Relaxed surfaces of Ba2Nb5O9 (P4/mmm)

Miller indices refer to the conventional cell with roughly a = 4.2 Å, c = 12.2 Å. A slab's termination, or an adsorbate's site, needn't be the most stable one. Unless it was free, the lattice is the bulk crystal's, which may come from another functional.

A (102) slab (6 Ba, 15 Nb and 27 O atoms), relaxed in r2SCAN with the first 19 atoms held:
48
Lattice="4.179 0 0 0 14.8264 0 0 0 27.3473" pbc="T T F"
O 0 2.133 11.885
Nb 2.09 2.231 11.953
O 2.09 9.668 11.969
O 2.09 6.804 12.544
Ba 0 14.171 12.512
Nb 0 3.879 13.078
O 0 11.293 13.078
Nb 2.09 11.293 13.078
O 2.09 0.955 13.611
Ba 0 8.414 13.643
Nb 2.09 5.528 14.203
O 2.09 12.917 14.186
O 0 5.626 14.27
O 0 2.702 14.803
Nb 2.09 2.702 14.803
O 2.09 10.115 14.803
O 0 14.603 15.337
O 2.09 7.312 15.42
Nb 2.09 14.702 15.404
O 2.09 0.084 8.189
O 0 4.793 8.243
Nb 2.09 4.824 8.621
O 2.09 11.935 8.855
Ba 0 1.504 9.09
Nb 2.09 13.656 9.529
Nb 0 6.259 9.707
O 0 13.684 9.771
O 2.09 3.35 10.042
Ba 0 10.965 10.161
O 0 8.145 10.581
Nb 2.09 7.814 10.767
O 2.09 0.455 10.854
Nb 2.09 5.099 11.277
O 0 5.105 11.358
O 2.09 12.45 11.478
O 2.09 4.471 16.002
O 0 8.903 16.398
Nb 2.09 9.108 16.396
Ba 0 11.965 16.52
Nb 0 1.483 16.586
Ba 0 5.947 16.867
O 2.09 13.49 17.035
O 0 3.31 17.697
O 2.09 10.394 17.659
Nb 2.09 3.044 17.856
O 0 0.248 18.221
Nb 2.09 0.368 18.171
O 2.09 2.017 19.391

A (203) slab (12 Ba, 30 Nb and 54 O atoms), relaxed in r2SCAN with the first 39 atoms held:
96
Lattice="4.179 0 0 0 27.5143 0 0 0 28.8873" pbc="T T F"
O 2.09 11.7 12.55
Nb 0 2.594 12.584
Ba 0 7.164 12.576
O 0 16.351 12.584
Nb 2.09 16.351 12.584
O 2.09 21.003 12.617
Ba 0 25.539 12.592
Nb 2.09 4.371 13.493
O 0 4.477 13.547
O 2.09 8.997 13.514
O 0 13.517 13.48
Nb 2.09 13.623 13.534
O 2.09 18.234 13.547
O 0 22.754 13.514
Nb 2.09 22.754 13.514
O 2.09 27.274 13.48
O 0 1.642 14.444
Nb 2.09 1.642 14.444
Nb 0 15.399 14.444
Ba 0 19.969 14.436
O 2.09 24.505 14.41
O 2.09 6.294 14.477
Ba 0 10.829 14.452
O 2.09 12.564 15.34
O 0 26.322 15.34
O 2.09 3.525 15.407
O 0 8.045 15.374
Nb 2.09 8.045 15.374
Nb 2.09 17.176 15.353
O 0 17.282 15.407
O 2.09 21.802 15.374
Nb 2.09 26.428 15.394
Nb 0 0.69 16.304
Ba 0 5.26 16.296
O 2.09 9.795 16.27
O 0 14.447 16.304
Nb 2.09 14.447 16.304
O 2.09 19.099 16.337
Ba 0 23.634 16.312
O 0 2.889 7.643
Nb 2.09 2.943 8.031
O 2.09 25.727 8.219
Nb 0 4.526 8.939
Ba 0 27.255 8.92
O 2.09 22.856 9.254
O 2.09 1.674 9.618
O 0 15.691 9.556
O 0 6.452 9.661
Nb 2.09 24.651 9.705
Nb 2.09 6.261 9.823
Nb 2.09 15.768 9.942
O 0 24.703 9.941
O 2.09 10.956 10.037
Nb 2.09 3.567 10.629
Ba 0 22.045 10.645
O 0 3.58 10.713
Ba 0 12.483 10.786
Nb 0 17.32 10.829
O 2.09 26.414 10.828
O 2.09 8.078 10.852
O 0 19.304 11.441
Nb 2.09 9.886 11.528
O 2.09 14.49 11.515
O 0 0.741 11.57
O 2.09 5.41 11.64
Nb 2.09 0.808 11.68
O 0 9.918 11.733
Nb 2.09 18.992 11.66
O 2.09 23.702 11.791
O 0 20.778 17.112
Nb 2.09 20.996 17.112
O 2.09 25.416 17.119
O 2.09 6.997 17.167
O 0 11.608 17.186
Nb 2.09 2.393 17.27
O 0 2.589 17.282
Nb 2.09 11.691 17.268
O 2.09 16.344 17.277
Ba 0 17.924 17.943
Nb 2.09 27.231 18.033
O 2.09 22.442 18.148
Nb 0 13.448 18.224
O 0 27.238 18.155
O 2.09 4.21 18.699
Ba 0 9.114 18.705
O 0 6.046 18.904
Nb 2.09 6.208 18.907
O 2.09 10.675 19.031
O 2.09 1.536 19.127
O 0 15.395 19.101
Nb 2.09 15.151 19.281
Ba 0 2.998 19.837
Nb 2.09 12.534 19.937
O 2.09 7.599 20.046
O 0 12.416 20.001
O 2.09 14.317 20.937

A (201) slab (10 Ba, 25 Nb and 45 O atoms), relaxed in r2SCAN with the first 32 atoms held:
80
Lattice="4.179 0 0 0 24.8459 0 0 0 25.7679" pbc="T T F"
Nb 0 5.684 10.99
O 0 18.107 10.99
Nb 2.09 18.107 10.99
Nb 2.09 7.651 11.325
O 0 7.769 11.345
O 2.09 20.192 11.345
O 2.09 9.781 11.689
Ba 0 22.114 11.673
O 0 11.72 12.019
Nb 2.09 11.72 12.019
O 2.09 24.143 12.019
Ba 0 1.327 12.366
O 2.09 13.659 12.35
O 2.09 3.248 12.694
O 0 15.671 12.694
Nb 2.09 15.789 12.714
O 0 5.333 13.049
Nb 2.09 5.333 13.049
Nb 0 17.756 13.049
O 2.09 7.418 13.405
Nb 2.09 19.723 13.385
O 0 19.841 13.405
Ba 0 9.339 13.733
O 2.09 21.853 13.748
O 2.09 11.369 14.079
O 0 23.792 14.079
Nb 2.09 23.792 14.079
O 2.09 0.885 14.41
Ba 0 13.398 14.426
O 0 2.897 14.753
Nb 2.09 3.014 14.773
O 2.09 15.32 14.753
O 2.09 0.216 8.132
O 0 12.421 8.126
O 2.09 14.53 8.134
Nb 2.09 12.683 8.169
Ba 0 1.963 8.387
O 0 16.529 8.38
O 2.09 3.954 8.637
Nb 2.09 16.594 8.621
O 0 6.047 8.937
Nb 2.09 6.002 9.043
Nb 0 18.49 9.024
O 0 20.555 9.137
O 2.09 8.111 9.343
Nb 2.09 20.432 9.358
Ba 0 9.822 9.561
O 2.09 22.496 9.739
Nb 2.09 24.438 9.845
O 2.09 11.973 9.97
O 0 24.524 10.053
Ba 0 14.194 10.336
O 2.09 1.605 10.386
Nb 2.09 3.708 10.625
O 2.09 16.027 10.578
O 0 3.592 10.678
O 0 17.378 15.119
Nb 0 4.958 15.168
Nb 2.09 17.376 15.162
O 0 7.071 15.45
Nb 2.09 6.9 15.496
O 2.09 19.439 15.494
Nb 2.09 11.105 16.002
O 2.09 23.587 15.985
O 2.09 9.092 16.082
O 0 10.972 16.077
Ba 0 21.572 16.075
Ba 0 0.732 16.368
O 2.09 12.956 16.415
O 2.09 2.536 16.765
Nb 2.09 15.081 16.773
O 0 14.91 16.982
Nb 2.09 4.59 17.075
Nb 0 16.983 17.093
O 0 4.604 17.211
Nb 2.09 19.066 17.448
O 2.09 6.678 17.521
Ba 0 8.339 17.729
O 2.09 20.919 17.676
O 0 18.947 17.752

A (211) slab (12 Ba, 30 Nb and 54 O atoms), relaxed in r2SCAN with the first 37 atoms held:
96
Lattice="9.3446 0 0 -3.7378 12.3878 0 0 0 26.5995" pbc="T T F"
O 5.607 4.949 11.309
Nb 0.934 5.067 11.291
Ba 3.738 11.198 11.301
O 0.934 2.931 11.617
O -0.934 9.271 11.595
Nb 0.934 0.987 11.914
O 5.607 0.987 11.914
Nb -0.934 7.181 11.914
O 3.738 7.181 11.914
O -0.934 5.09 12.233
O -2.803 11.43 12.211
Ba 3.738 3.163 12.527
Nb -2.803 9.294 12.537
O 1.869 9.412 12.519
O 8.41 1.128 12.838
Nb 1.869 7.322 12.838
Nb 6.541 5.349 13.139
Ba 0 11.48 13.148
O 1.869 5.231 13.157
O 4.672 9.553 13.443
O 6.541 3.213 13.465
O 1.869 1.269 13.762
Nb 6.541 1.269 13.762
O 0 7.463 13.762
Nb 4.672 7.463 13.762
O 4.672 5.372 14.081
O 2.803 11.712 14.058
Ba 0 3.445 14.375
Nb 2.803 9.576 14.384
O -1.869 9.694 14.366
O 4.672 1.41 14.685
Nb -1.869 7.604 14.685
O 7.476 5.513 15.004
Nb 2.803 5.631 14.986
Ba 5.607 11.762 14.996
O 2.803 3.495 15.312
O 0.934 9.835 15.29
O -0.229 1.332 7.331
O 5.968 8.31 7.472
O 5.785 4.862 7.916
O 1.781 6.492 8.256
Nb 6.474 6.639 8.318
Nb 8.274 0.278 8.499
O 3.452 0.538 8.521
O 4.847 10.821 8.494
Ba 1.731 2.643 8.755
O -0.077 8.71 8.934
Nb 4.704 8.68 8.927
Nb 0.063 6.668 9.113
Ba -1.614 10.699 9.135
O 6.524 0.678 9.155
O -0.039 4.627 9.546
Nb 4.684 4.832 9.508
O 2.813 8.959 9.73
O 4.628 2.741 9.87
Nb 2.747 6.856 9.92
Nb 4.541 0.728 9.987
O -0.049 0.759 10.047
O -1.876 6.864 10.061
O 2.77 4.769 10.358
O 0.887 11.191 10.406
Nb 0.94 8.983 10.615
Ba 7.415 2.962 10.697
O 5.632 9.151 10.655
Nb 5.541 7.034 10.944
O 2.788 0.898 11.072
O 7.609 1.48 15.573
Nb 2.796 1.576 15.641
O 5.592 7.763 15.642
Nb 0.896 7.742 15.663
O 0.932 5.64 15.897
O -0.889 11.967 15.91
Nb -0.891 9.834 16.255
O 3.639 10.024 16.266
Ba 5.549 3.913 16.422
O 0.988 1.637 16.501
Nb 3.674 7.867 16.574
O 3.63 5.787 16.832
Ba 1.732 12.113 16.852
Nb -0.865 5.92 17.015
O -2.757 10.16 16.993
Nb 8.268 1.819 17.344
O -0.669 3.708 17.305
O 3.561 1.787 17.405
Nb 6.559 7.979 17.504
O 1.862 8.053 17.452
O 6.636 5.996 17.663
Nb 4.827 10.286 17.92
Ba 1.918 4.214 17.983
O 8.724 0.06 18.096
O 6.609 1.92 18.061
O -0.011 10.261 18.065
Nb 0.063 8.178 18.301
Ba -1.697 12.241 18.509
O 0.212 6.166 18.658
Nb 4.806 8.454 19.342

A (101) slab (6 Ba, 15 Nb and 27 O atoms), relaxed in r2SCAN with the first 21 atoms held:
48
Lattice="4.179 0 0 0 12.9394 0 0 0 28.3483" pbc="T T F"
O 0 1.769 11.855
Nb 2.09 1.882 11.894
Ba 0 8.292 11.873
Nb 0 3.77 12.538
O 2.09 10.24 12.538
Nb 2.09 5.659 13.183
O 0 5.772 13.221
Ba 0 12.189 13.203
O 2.09 1.094 13.833
O 2.09 7.704 13.88
O 0 3.095 14.516
Nb 2.09 3.095 14.516
O 0 9.565 14.516
Nb 2.09 9.565 14.516
O 2.09 5.097 15.199
O 2.09 11.427 15.151
O 0 0.419 15.81
Nb 2.09 0.532 15.849
Ba 0 6.942 15.828
Nb 0 2.421 16.493
O 2.09 8.89 16.493
O 0 3.322 7.66
Nb 2.09 3.382 7.98
Nb 0 5.151 8.646
O 0 7.178 9.054
Nb 2.09 7.002 9.238
Ba 0 0.629 9.41
O 2.09 2.465 9.78
O 2.09 9.021 9.967
O 0 4.466 10.542
Nb 2.09 4.498 10.468
O 0 10.928 10.605
Nb 2.09 10.779 10.657
O 2.09 12.789 11.042
O 2.09 6.469 11.201
O 0 4.433 17.126
Nb 2.09 4.349 17.183
Ba 0 10.907 17.581
O 2.09 6.279 17.665
O 2.09 12.761 17.737
Nb 2.09 1.744 18.33
O 0 1.752 18.444
O 0 8.092 18.37
Nb 2.09 8.227 18.609
O 2.09 9.988 19.031
O 2.09 3.751 19.05
Ba 0 5.681 19.718
O 2.09 7.234 20.17

A (212) slab (12 Ba, 30 Nb and 54 O atoms), relaxed in r2SCAN with the first 37 atoms held:
96
Lattice="9.3446 0 0 1.8689 12.8037 0 0 0 26.8661" pbc="T T F"
O 0.934 3.791 11.518
Nb 6.541 10.22 11.51
O 1.869 10.334 11.475
O 8.41 6.016 11.816
Ba 9.345 12.471 11.8
Nb 0.934 1.91 12.092
O 5.607 1.91 12.092
Nb 1.869 8.311 12.092
Ba 3.738 4.152 12.385
O 4.672 10.607 12.369
O 0.934 0.028 12.667
O 1.869 6.289 12.71
Nb 6.541 6.403 12.675
O 8.41 2.182 12.986
Nb 4.672 8.584 12.986
O 9.345 8.584 12.986
O 6.541 4.337 13.306
Nb 2.803 10.766 13.297
O 7.476 10.88 13.263
Ba 3.738 0.213 13.587
O 4.672 6.561 13.604
O 1.869 2.455 13.88
Nb 6.541 2.455 13.88
Nb 7.476 8.857 13.88
Ba 9.345 4.697 14.173
O 10.279 11.153 14.156
O 6.541 0.574 14.454
O 7.476 6.834 14.497
Nb 2.803 6.948 14.463
O 4.672 2.728 14.774
O 5.607 9.13 14.774
Nb 10.279 9.13 14.774
O 2.803 4.882 15.093
Nb 8.41 11.311 15.085
O 3.738 11.425 15.05
Ba 9.345 0.759 15.375
O 10.279 7.107 15.391
O 9.104 1.72 7.452
O 9.168 9.116 7.947
Ba 7.435 11.039 8.291
Nb 9.2 7.174 8.632
O 3.566 0.762 8.73
Nb 8.292 0.778 8.747
Ba 1.739 3.043 8.711
O 2.753 9.425 8.795
O 10.24 11.711 8.855
O 9.331 5.168 9.103
O 6.499 1.148 9.32
Nb 4.518 5.331 9.346
O 7.424 7.477 9.388
Nb 2.827 7.559 9.424
Nb 10.27 9.553 9.545
O 4.647 3.322 9.66
O 5.7 9.792 9.698
Ba 3.778 11.656 9.945
O 2.732 5.417 9.977
Nb 4.535 1.341 10.212
O 9.299 1.365 10.263
Nb 5.658 7.821 10.276
O 8.432 10.07 10.566
Ba 7.459 3.636 10.709
Nb 0.889 5.866 10.819
O 5.684 5.727 10.883
O 6.604 12.291 10.873
O 2.809 1.681 11.184
O 3.744 8.045 11.177
Nb 8.422 8.042 11.174
O 7.544 2.992 15.608
Nb 3.783 9.427 15.684
Nb 2.753 3.011 15.807
Ba 5.552 5.17 16.003
O 6.533 11.767 16.004
O 2.791 1.081 16.253
O 3.742 7.339 16.296
Nb 8.416 7.521 16.332
O 0.969 3.327 16.535
O 1.9 9.536 16.588
Nb 6.564 9.813 16.729
O 9.528 11.969 16.836
O 8.565 5.373 16.908
Nb 4.447 11.849 16.929
Ba 5.469 1.389 17.224
O 6.564 7.686 17.2
Nb 8.287 3.464 17.299
O 3.748 3.558 17.27
Nb 9.33 9.942 17.555
Ba 1.786 5.955 17.752
O 8.591 1.609 17.937
Nb 4.716 8.045 17.897
O 9.421 7.95 17.96
O 6.69 3.649 18.124
Nb 2.887 10.083 18.274
O 7.58 10.251 18.334
Nb 10.95 12.439 18.254
O 3.49 12.124 18.707
O 3.329 8.261 19.183

A (103) slab (8 Ba, 20 Nb and 36 O atoms), relaxed in r2SCAN with the first 32 atoms held:
64
Lattice="4.179 0 0 0 17.5255 0 0 0 29.0462" pbc="T T F"
O 2.09 8.557 12.333
O 2.09 11.426 12.28
O 2.09 14.347 12.28
Nb 0 17.32 12.333
O 2.09 2.767 12.386
O 2.09 5.688 12.386
O 0 12.852 13.74
Nb 2.09 1.189 13.761
O 0 1.272 13.846
Ba 0 4.129 13.78
O 0 7.062 13.793
Nb 2.09 7.062 13.793
Ba 0 9.996 13.806
Nb 2.09 12.936 13.826
O 0 15.825 13.793
Nb 2.09 15.825 13.793
O 2.09 8.437 15.2
O 2.09 11.358 15.2
O 2.09 2.698 15.306
O 2.09 5.567 15.253
Nb 0 14.33 15.253
O 2.09 17.303 15.306
Ba 0 1.139 16.7
O 0 4.073 16.713
Nb 2.09 4.073 16.713
Ba 0 7.006 16.726
O 0 9.863 16.66
Nb 2.09 9.946 16.746
O 0 12.835 16.713
Nb 2.09 12.835 16.713
Nb 2.09 15.725 16.681
O 0 15.808 16.766
O 0 1.679 7.77
Nb 2.09 1.439 8.17
O 2.09 17.386 9.316
Nb 0 2.76 9.491
O 2.09 8.535 9.658
O 0 4.465 10.691
Nb 2.09 1.333 10.847
Nb 2.09 4.092 10.8
Ba 0 7.185 10.785
O 0 15.835 10.837
O 0 1.317 10.895
Nb 2.09 9.868 10.915
O 0 10.07 10.915
Nb 2.09 15.95 10.862
Ba 0 12.976 11.069
O 2.09 2.594 17.981
O 2.09 8.445 18.036
O 2.09 5.35 18.102
O 2.09 17.262 18.085
Nb 0 11.295 18.22
O 2.09 14.336 18.212
O 0 1.142 19.44
Nb 2.09 9.876 19.526
Ba 0 3.878 19.62
O 0 9.772 19.576
Ba 0 15.808 19.615
Nb 2.09 1.071 19.708
Nb 2.09 12.582 19.729
O 0 12.853 19.654
O 2.09 2.654 20.672
O 2.09 17.129 20.781
O 2.09 11.265 21.034

A (201) slab (10 Ba, 25 Nb and 45 O atoms), relaxed in r2SCAN with the first 34 atoms held:
80
Lattice="4.179 0 0 0 24.8459 0 0 0 27.4843" pbc="T T F"
O 2.09 0.885 11.676
Ba 0 13.398 11.692
O 0 2.897 12.019
Nb 2.09 3.014 12.04
O 2.09 15.32 12.019
Nb 0 4.981 12.375
O 0 17.404 12.375
Nb 2.09 17.404 12.375
Nb 2.09 6.949 12.711
O 0 7.066 12.731
O 2.09 19.489 12.731
O 2.09 9.078 13.074
Ba 0 21.411 13.059
O 0 11.017 13.405
Nb 2.09 11.017 13.405
O 2.09 23.44 13.405
O 2.09 12.956 13.736
Ba 0 0.624 13.751
O 2.09 2.545 14.079
O 0 14.968 14.079
Nb 2.09 15.086 14.099
O 0 4.63 14.435
Nb 2.09 4.63 14.435
Nb 0 17.053 14.435
O 2.09 6.715 14.791
Nb 2.09 19.02 14.771
O 0 19.138 14.791
Ba 0 8.636 15.119
O 2.09 21.15 15.134
O 2.09 10.666 15.465
O 0 23.089 15.465
Nb 2.09 23.089 15.465
O 2.09 0.182 15.796
Ba 0 12.695 15.811
O 0 3.788 7.615
Nb 2.09 3.894 7.936
Nb 0 5.748 8.309
O 0 7.819 8.417
Nb 2.09 7.696 8.618
O 2.09 9.801 9.041
O 0 11.7 9.479
Nb 2.09 11.699 9.509
O 2.09 13.638 9.724
Ba 0 1.339 9.839
O 2.09 3.248 9.849
O 0 15.73 9.81
Nb 2.09 15.769 10.06
Nb 2.09 5.373 10.208
O 0 5.364 10.287
Nb 0 17.727 10.4
O 0 19.805 10.501
O 2.09 7.43 10.624
Nb 2.09 19.667 10.71
Ba 0 9.324 10.948
O 2.09 21.801 11.078
O 2.09 11.362 11.397
Nb 2.09 23.659 11.442
O 0 23.801 11.376
O 2.09 14.73 16.032
O 0 2.153 16.105
Nb 2.09 2.307 16.207
Nb 2.09 16.739 16.359
O 0 16.747 16.475
Nb 0 4.229 16.566
O 0 6.314 16.828
O 2.09 18.847 16.791
Nb 2.09 6.248 16.895
Ba 0 20.611 17.046
O 2.09 8.233 17.081
O 0 10.174 17.406
O 2.09 22.764 17.384
Nb 2.09 10.4 17.641
O 2.09 12.186 17.699
Ba 0 24.843 17.765
O 2.09 1.763 18.161
Nb 2.09 3.871 18.469
O 0 3.846 18.583
O 2.09 5.925 18.844
Ba 0 8.072 19.123
O 2.09 9.683 19.354

A (212) slab (12 Ba, 30 Nb and 54 O atoms), relaxed in r2SCAN with the first 40 atoms held:
96
Lattice="9.3446 0 0 1.8689 12.8037 0 0 0 27.1424" pbc="T T F"
Ba 3.738 4.152 11.491
O 4.672 10.607 11.475
O 0.934 0.028 11.773
O 1.869 6.289 11.816
Nb 6.541 6.403 11.781
O 8.41 2.182 12.092
Nb 4.672 8.584 12.092
O 9.345 8.584 12.092
O 6.541 4.337 12.412
Nb 2.803 10.766 12.404
O 7.476 10.88 12.369
Ba 3.738 0.213 12.693
O 4.672 6.561 12.71
O 1.869 2.455 12.986
Nb 6.541 2.455 12.986
Nb 7.476 8.857 12.986
Ba 9.345 4.697 13.279
O 10.279 11.153 13.263
O 6.541 0.574 13.56
O 7.476 6.834 13.604
Nb 2.803 6.948 13.569
O 4.672 2.728 13.88
O 5.607 9.13 13.88
Nb 10.279 9.13 13.88
O 2.803 4.882 14.199
Nb 8.41 11.311 14.191
O 3.738 11.425 14.156
Ba 9.345 0.759 14.481
O 10.279 7.107 14.497
Nb 2.803 3.001 14.774
O 7.476 3.001 14.774
Nb 3.738 9.403 14.774
Ba 5.607 5.243 15.066
O 6.541 11.698 15.05
O 2.803 1.119 15.348
O 3.738 7.38 15.391
Nb 8.41 7.494 15.356
O 0.934 3.274 15.667
O 1.869 9.675 15.667
Nb 6.541 9.675 15.667
O 2.154 8.924 7.563
O 5.241 2.983 8.343
O 7.403 7.508 8.51
Nb 4.539 4.887 8.556
Nb 2.801 7.429 8.604
Nb 10.205 9.521 8.915
O 5.496 9.748 8.903
O 2.702 5.322 8.989
Ba 3.789 11.722 9.163
Nb 5.659 7.752 9.279
O 9.207 1.347 9.627
Nb 4.578 1.556 9.55
O 8.403 10.078 9.66
Ba 7.646 3.549 9.805
O 6.533 12.465 9.776
O 5.602 5.614 9.999
Nb 1.009 5.884 10.058
Nb 8.377 7.982 10.16
O 2.766 1.672 10.275
O 3.734 7.982 10.294
Nb 6.538 10.182 10.528
O 1.87 10.361 10.503
O 0.877 3.83 10.657
O 8.411 5.982 10.838
Ba 9.369 12.458 10.972
Nb 0.898 1.902 11.117
O 5.634 1.975 11.14
Nb 1.812 8.308 11.116
O 8.401 5.45 15.897
Nb 4.728 11.834 16.049
O 9.276 11.973 15.984
O 6.541 7.658 16.263
Ba 5.56 1.32 16.452
O 3.819 3.572 16.472
Nb 9.296 9.855 16.596
Nb 8.398 3.646 16.66
O 2.886 12.258 16.919
Ba 1.812 6.002 17.022
O 9.234 7.923 17.178
O 8.449 1.587 17.27
O 6.6 3.883 17.316
Nb 4.738 8.096 17.316
Nb 2.801 10.103 17.418
O 7.539 10.243 17.464
Nb 10.447 12.436 17.454
O 5.554 12.483 17.783
O 4.99 6.022 17.917
O 2.902 8.267 18.07
Ba 1.938 1.995 18.216
Nb 4.518 4.1 18.191
O 9.295 4.22 18.153
Nb 5.775 10.488 18.225
Ba 7.478 6.495 18.584
O 4.824 2.428 18.836
O 2.865 4.375 18.907
O 5.801 8.58 18.927
